Relaxed crystal structures

Sc2Pd6B (R-3m), relaxed in r2SCAN:
{"group": "R-3m", "cell": {"a": 5.849, "c": 13.652}, "sites": [["Sc", "6c", 0, 0, 0.2479], ["Pd", "18h", 0.1606, 0.8394, 0.5826], ["B", "3a", 0, 0, 0]]}

Th2Pd6B (Fm-3m), relaxed in r2SCAN:
{"group": "Fm-3m", "cell": {"a": 8.574}, "sites": [["Th", "8c", 0.25, 0.25, 0.25], ["Pd", "24e", 0.2564, 0, 0], ["B", "4a", 0, 0, 0]]}

Pd6In2B (P63mc), relaxed in PBEsol:
{"group": "P6_3mc", "cell": {"a": 5.701, "c": 9.493}, "sites": [["In", "2a", 0, 0, 0], ["In", "2b", "1/3", "2/3", 0.2439], ["B", "2b", "1/3", "2/3", 0.6195], ["Pd", "6c", 0.5027, 0.4973, 0.4912], ["Pd", "6c", 0.1649, 0.8351, 0.7486]]}

Pd20In4B3 (P-3m1), relaxed in r2SCAN:
{"group": "P-3m1", "cell": {"a": 5.732, "c": 14.086}, "sites": [["B", "1a", 0, 0, 0], ["B", "2d", "1/3", "2/3", 0.6696], ["Pd", "2d", "1/3", "2/3", 0.9176], ["In", "2c", 0, 0, 0.2428], ["In", "2d", "1/3", "2/3", 0.4139], ["Pd", "6i", 0.1712, 0.8288, 0.0833], ["Pd", "6i", 0.4973, 0.5027, 0.2465], ["Pd", "6i", 0.8363, 0.1637, 0.4177]]}

Pd6Ga2B (P21/c), relaxed in r2SCAN:
{"group": "P2_1/n", "cell": {"a": 5.549, "b": 5.682, "c": 8.084, "beta": 90.52}, "sites": [["B", "2a", 0, 0, 0], ["Ga", "4e", 0.4807, 0.0619, 0.2499], ["Pd", "4e", 0.9411, 1.0015, 0.2544], ["Pd", "4e", 0.197, 0.3099, 0.029], ["Pd", "4e", 0.3119, 0.8014, 0.0265]]}

Pd8InB (P-3m1), relaxed in PBEsol:
{"group": "P-3m1", "cell": {"a": 5.654, "c": 20.791}, "sites": [["Pd", "1a", 0, 0, 0], ["Pd", "3e", 0.5, 0, 0], ["Pd", "2d", "1/3", "2/3", 0.1056], ["Pd", "6i", 0.8287, 0.1713, 0.1065], ["B", "2c", 0, 0, 0.1608], ["Pd", "2d", "1/3", "2/3", 0.7829], ["Pd", "6i", 0.1719, 0.8281, 0.2186], ["In", "2c", 0, 0, 0.3265], ["Pd", "6i", 0.4972, 0.5028, 0.3281], ["B", "2d", "1/3", "2/3", 0.6146], ["In", "2d", "1/3", "2/3", 0.4418], ["Pd", "6i", 0.8366, 0.1634, 0.4445]]}

Pd8InB (P3m1), relaxed in PBEsol:
{"group": "P3m1", "cell": {"a": 5.655, "c": 20.782}, "sites": [["In", "1c", "2/3", "1/3", 0.0582], ["Pd", "3d", 0.1633, 0.8367, 0.0556], ["B", "1b", "1/3", "2/3", 0.115], ["In", "1a", 0, 0, 0.1738], ["Pd", "3d", 0.5031, 0.4969, 0.1717], ["Pd", "1b", "1/3", "2/3", 0.2808], ["Pd", "3d", 0.8314, 0.1686, 0.2801], ["Pd", "1c", "2/3", "1/3", 0.3885], ["Pd", "3d", 0.1615, 0.8385, 0.3867], ["B", "1b", "1/3", "2/3", 0.4418], ["Pd", "1a", 0, 0, 0.4976], ["Pd", "3d", 0.5042, 0.4958, 0.4987], ["Pd", "1b", "1/3", "2/3", 0.606], ["Pd", "3d", 0.8293, 0.1707, 0.6061], ["B", "1a", 0, 0, 0.6614], ["Pd", "1c", "2/3", "1/3", 0.7169], ["Pd", "3d", 0.1719, 0.8281, 0.7185], ["In", "1a", 0, 0, 0.8265], ["Pd", "3d", 0.4972, 0.5028, 0.8281], ["B", "1c", "2/3", "1/3", 0.8854], ["In", "1b", "1/3", "2/3", 0.942], ["Pd", "3d", 0.8366, 0.1634, 0.9445]]}

Pd8InB (P3m1), relaxed in r2SCAN:
{"group": "P3m1", "cell": {"a": 5.701, "c": 20.933}, "sites": [["In", "1c", "2/3", "1/3", 0.0582], ["Pd", "3d", 0.1635, 0.8365, 0.0559], ["B", "1b", "1/3", "2/3", 0.1153], ["In", "1a", 0, 0, 0.1749], ["Pd", "3d", 0.5029, 0.4971, 0.1714], ["Pd", "1b", "1/3", "2/3", 0.2807], ["Pd", "3d", 0.8315, 0.1685, 0.2799], ["Pd", "1c", "2/3", "1/3", 0.3885], ["Pd", "3d", 0.162, 0.838, 0.387], ["B", "1b", "1/3", "2/3", 0.4419], ["Pd", "1a", 0, 0, 0.4978], ["Pd", "3d", 0.5038, 0.4962, 0.4988], ["Pd", "1b", "1/3", "2/3", 0.6064], ["Pd", "3d", 0.8297, 0.1703, 0.6066], ["B", "1a", 0, 0, 0.6614], ["Pd", "1c", "2/3", "1/3", 0.7175], ["Pd", "3d", 0.1713, 0.8287, 0.719], ["In", "1a", 0, 0, 0.8263], ["Pd", "3d", 0.4974, 0.5026, 0.8289], ["B", "1c", "2/3", "1/3", 0.8857], ["In", "1b", "1/3", "2/3", 0.9426], ["Pd", "3d", 0.8364, 0.1636, 0.9447]]}

Pd8InB (P-31m), relaxed in r2SCAN:
{"group": "P-31m", "cell": {"a": 4.927, "c": 6.979}, "sites": [["In", "1a", 0, 0, 0], ["B", "1b", 0, 0, 0.5], ["Pd", "2c", "1/3", "2/3", 0], ["Pd", "6k", 0.3401, 0, 0.3275]]}

Pd8InB (R-3), relaxed in r2SCAN:
{"group": "R-3", "cell": {"a": 4.924, "c": 21.006}, "sites": [["In", "3a", 0, 0, 0], ["B", "3b", 0, 0, 0.5], ["Pd", "6c", 0, 0, 0.3329], ["Pd", "18f", 0.3352, 0.0082, 0.1096]]}
